Relaxed crystal structures

KFe2P2 (I4/mmm), no spin, relaxed in r2SCAN:
{"group": "I4/mmm", "cell": {"a": 3.762, "c": 12.641}, "sites": [["K", "2a", 0, 0, 0], ["Fe", "4d", 0, 0.5, 0.25], ["P", "4e", 0, 0, 0.335]]}
